Cs2Sn2Br2Cl3I (Amm2)

This crystal was derived from Cs2Sn2Cl5I (Amm2; itself a constructed crystal) by replacing 40% of the Cl by Br in an ordered pattern.

HSE06: hybrid DFT (our DFT code), gave the structure
r2SCAN: meta-GGA DFT (our DFT code), relaxed for itself
SevenNet-l3i5: machine-learned potential, relaxed for itself
SCAN: meta-GGA DFT (VASP), at the HSE06 geometry

Computing times, on virtual CPUs of a shared Intel Xeon server
Method | k-points | One run
HSE06 (our DFT code) | 5×3×3 | 4.2 min on 2 CPUs
HSE06 (VASP) | 3×2×2 | not given
r2SCAN (our DFT code) | 5×3×3 | 3 min on 1 CPU
SCAN (VASP) | 5×3×3 | not given
SevenNet-l3i5 | n/a | under 1 s on 1 CPU
One run is the wall time to compute the 10-atom cell from scratch, at fixed geometry with those k-points, plus any analysis of its bands, orbitals and charges, which differs between methods. Semilocal runs correct the energies, forces and stresses of HSE06 (VASP) for a coarse k-mesh, and a single run's time leaves them out.

Spin-orbit coupling is left out of the properties listed below, though the crystal holds I. The formation energy's elemental references include the Br2 molecule and the I2 molecule.

The crystal is orthorhombic, Amm2 (No. 38), with a = 5.928 Å, b = 11.801 Å, c = 11.374 Å. Its sites are Cl 2b (1/2, 0, 0.1764), 4e (1/2, 0.1859, 0.4514); Br 4d (0, 0.2294, 0.2299); Sn 4e (1/2, 0.2298, 0.2336); I 2b (1/2, 0, 0.7719); Cs 2a (0, 0, 0.9955), 2a (0, 0, 0.4940). Sn has 2 Br at 2.96, 3 Cl at 2.53 to 3.36 and 1 I at 3.22 Å.

Band gap (eV): HSE06 gives 1.71, r2SCAN gives 1.31, SCAN gives 1.38
Formation energy (eV/atom): HSE06 gives −1.392, r2SCAN gives −1.513, SevenNet-l3i5 gives −1.370
Volume per atom (Å³): HSE06 gives 39.78, r2SCAN gives 38.88, SevenNet-l3i5 gives 40.00
Harmonic-mean electron mass (m_e): r2SCAN gives 0.222
Harmonic-mean hole mass (m_e): r2SCAN gives 0.17

In HSE06 the gap is direct. Local-orbital LDA in the program CP2K disagrees on the band gap, giving 0.64 eV. PBEsol in our DFT code disagrees on the band gap, giving 0.68 eV.

At 0 K, PBEsol in our DFT code finds almost no stiffness against one strain, though local-orbital LDA in the program CP2K finds no imaginary vibration at the zone centre.